Relaxed structures: F-43m GaN(110) on P2/c MgWO4(010)

3 cells of GaN(110) on 2 of MgWO4(010), with [001] along [100]; the film is strained by +3.8% and +2.7% in the plane and −1.5% along its normal. The learned potential PET-MAD placed the film on the substrate, for up to three pairs of terminations. DFT then relaxed up to 6 Å on each side of the interface, with the rest of the substrate held and the rest of the film rigid, and the same atoms of each slab alone.

The strained slab of F-43m GaN(110) alone (36 Ga and 36 N atoms), relaxed in r2SCAN+rVV10:
72
Lattice="4.658 0 0 0.075 9.815 0 0 0 30.24" pbc="T T F"
N 4.471 2.919 6.553
N 4.496 6.19 6.553
N 4.521 9.462 6.553
Ga 3.596 1.289 6.76
Ga 3.621 4.56 6.76
Ga 3.646 7.832 6.76
Ga 1.066 2.922 8.033
Ga 1.091 6.194 8.033
Ga 1.116 9.466 8.033
N 2.159 1.283 8.068
N 2.184 4.555 8.067
N 2.209 7.826 8.067
N 4.525 2.92 9.648
N 4.55 6.191 9.649
N 4.575 9.463 9.648
Ga 3.372 1.287 9.667
Ga 3.396 4.559 9.667
Ga 3.422 7.83 9.667
N 2.174 1.284 11.21
Ga 1.047 2.923 11.204
N 2.199 4.555 11.21
Ga 1.072 6.195 11.204
N 2.224 7.827 11.21
Ga 1.097 9.466 11.204
Ga 3.366 1.286 12.77
N 4.52 2.92 12.77
Ga 3.391 4.558 12.77
N 4.545 6.191 12.77
Ga 3.416 7.83 12.77
N 4.57 9.463 12.77
N 2.179 1.284 14.336
Ga 1.05 2.922 14.337
N 2.204 4.555 14.336
Ga 1.075 6.194 14.337
N 2.229 7.827 14.336
Ga 1.1 9.466 14.337
Ga 3.366 1.286 15.903
N 4.52 2.92 15.903
Ga 3.391 4.558 15.903
N 4.545 6.191 15.903
Ga 3.416 7.83 15.903
N 4.57 9.463 15.903
N 2.179 1.284 17.469
Ga 1.05 2.922 17.469
N 2.204 4.555 17.469
Ga 1.075 6.194 17.469
N 2.229 7.827 17.469
Ga 1.1 9.466 17.469
Ga 3.366 1.286 19.036
N 4.52 2.92 19.035
Ga 3.391 4.558 19.036
N 4.545 6.191 19.035
Ga 3.416 7.83 19.036
N 4.57 9.463 19.035
N 2.188 1.283 20.598
Ga 1.06 2.922 20.572
N 2.212 4.554 20.598
Ga 1.085 6.194 20.572
N 2.237 7.826 20.598
Ga 1.11 9.466 20.572
Ga 3.386 1.286 22.211
N 4.506 2.919 22.175
Ga 3.411 4.558 22.211
N 4.531 6.191 22.175
Ga 3.436 7.83 22.211
N 4.556 9.463 22.175
Ga 1.283 2.924 23.478
Ga 1.308 6.196 23.478
Ga 1.333 9.468 23.478
N 2.129 1.283 23.686
N 2.154 4.555 23.686
N 2.179 7.827 23.686
